Relaxed structures: P42/mnm MgH2(100) on F-43m CdSe(110)

2 cells of MgH2(100) on 1 of CdSe(110), with [010] along [1-10]; the film is strained by +2.3% and −3.3% in the plane and +0.8% along its normal. The learned potential PET-MAD placed the film on the substrate, for up to three pairs of terminations. DFT then relaxed up to 6 Å on each side of the interface, with the rest of the substrate held and the rest of the film rigid, and the same atoms of each slab alone.

The interface (11 Cd, 36 H, 18 Mg and 11 Se atoms), relaxed in r2SCAN+rVV10:
76
Lattice="4.3211 0 0 0 6.1109 0 0 0 57.6" pbc="T T F"
Se 2.166 1.693 7.18
Cd 0.005 0.479 7.912
Cd 2.165 3.071 9.404
Se 0.004 4.598 9.574
Se 2.165 1.574 11.642
Cd 0.005 0.041 11.731
Cd 2.161 3.055 13.836
Se 0 4.583 13.836
Cd 0 0 15.997
Se 2.161 1.528 15.997
Cd 2.161 3.055 18.157
Se 0 4.583 18.157
Cd 0 0 20.318
Se 2.161 1.528 20.318
Cd 2.161 3.055 22.478
Se 0 4.583 22.478
Cd 0.015 0.023 24.614
Se 2.174 1.537 24.636
Se 0.004 4.565 26.742
Cd 2.154 3.058 26.807
Cd 0.078 0.11 28.731
Se 2.264 1.592 28.957
H 0.205 5.856 30.597
H 0.183 3.058 30.781
Mg 1.101 1.529 31.383
Mg 1.038 4.452 31.603
H 2.07 6.024 32.165
H 2.091 2.984 32.301
H 4.218 1.407 32.886
H 4.201 4.528 33.03
Mg 3.305 2.957 33.728
Mg 3.264 6.037 33.731
H 2.376 4.502 34.55
H 2.394 1.44 34.554
H 0.241 2.961 35.145
H 0.23 6.036 35.15
Mg 1.117 1.44 35.989
Mg 1.11 4.5 35.98
H 1.976 2.97 36.843
H 1.976 6.026 36.843
H 4.141 1.442 37.379
H 4.141 4.497 37.379
Mg 3.277 2.975 38.236
Mg 3.277 6.03 38.236
H 2.416 1.448 39.091
H 2.416 4.503 39.091
H 0.26 2.974 39.626
H 0.26 6.029 39.626
Mg 1.119 1.444 40.485
Mg 1.119 4.5 40.485
H 1.976 2.97 41.346
H 1.976 6.026 41.346
H 4.141 1.442 41.881
H 4.141 4.497 41.881
Mg 3.277 2.975 42.738
Mg 3.277 6.03 42.738
H 2.416 1.448 43.594
H 2.416 4.503 43.594
H 0.26 2.974 44.128
H 0.26 6.029 44.128
Mg 1.119 1.444 44.987
Mg 1.119 4.5 44.987
H 1.991 2.972 45.817
H 1.991 6.027 45.817
H 4.139 1.444 46.372
H 4.139 4.5 46.372
Mg 3.279 2.974 47.226
Mg 3.279 6.029 47.226
H 2.351 1.443 48.026
H 2.351 4.499 48.026
H 0.151 2.968 48.697
H 0.151 6.023 48.697
Mg 1.231 1.441 49.52
Mg 1.231 4.497 49.52
H 1.8 2.97 50.47
H 1.8 6.025 50.47

The strained slab of P42/mnm MgH2(100) alone (36 H and 18 Mg atoms), relaxed in r2SCAN+rVV10:
54
Lattice="4.3211 0 0 0 6.1109 0 0 0 33.6" pbc="T T F"
H 0.432 2.983 6.822
H 0.441 6.037 6.818
Mg 1.007 1.45 7.77
Mg 1.01 4.506 7.772
H 2.092 2.963 8.591
H 2.089 6.019 8.595
H 4.211 1.436 9.269
H 4.212 4.495 9.27
Mg 3.282 2.965 10.064
Mg 3.281 6.02 10.066
H 2.422 1.436 10.919
H 2.421 4.491 10.918
H 0.247 2.966 11.474
H 0.246 6.022 11.475
Mg 1.12 1.44 12.303
Mg 1.119 4.495 12.303
H 1.983 2.966 13.155
H 1.983 6.022 13.155
H 4.148 1.438 13.69
H 4.148 4.493 13.69
Mg 3.285 2.97 14.547
Mg 3.285 6.026 14.547
H 2.424 1.444 15.403
H 2.424 4.499 15.403
H 0.267 2.97 15.937
H 0.267 6.025 15.937
Mg 1.126 1.44 16.797
Mg 1.126 4.495 16.797
H 1.983 2.966 17.657
H 1.983 6.022 17.657
H 4.148 1.438 18.193
H 4.148 4.493 18.193
Mg 3.285 2.97 19.05
Mg 3.285 6.026 19.05
H 2.424 1.444 19.905
H 2.424 4.499 19.905
H 0.267 2.97 20.439
H 0.267 6.025 20.439
Mg 1.126 1.44 21.299
Mg 1.126 4.495 21.299
H 1.998 2.968 22.129
H 1.998 6.023 22.129
H 4.146 1.44 22.684
H 4.146 4.496 22.684
Mg 3.286 2.969 23.538
Mg 3.286 6.025 23.538
H 2.358 1.439 24.338
H 2.358 4.495 24.338
H 0.158 2.964 25.008
H 0.158 6.019 25.008
Mg 1.238 1.437 25.832
Mg 1.238 4.492 25.832
H 1.807 2.965 26.782
H 1.807 6.021 26.782
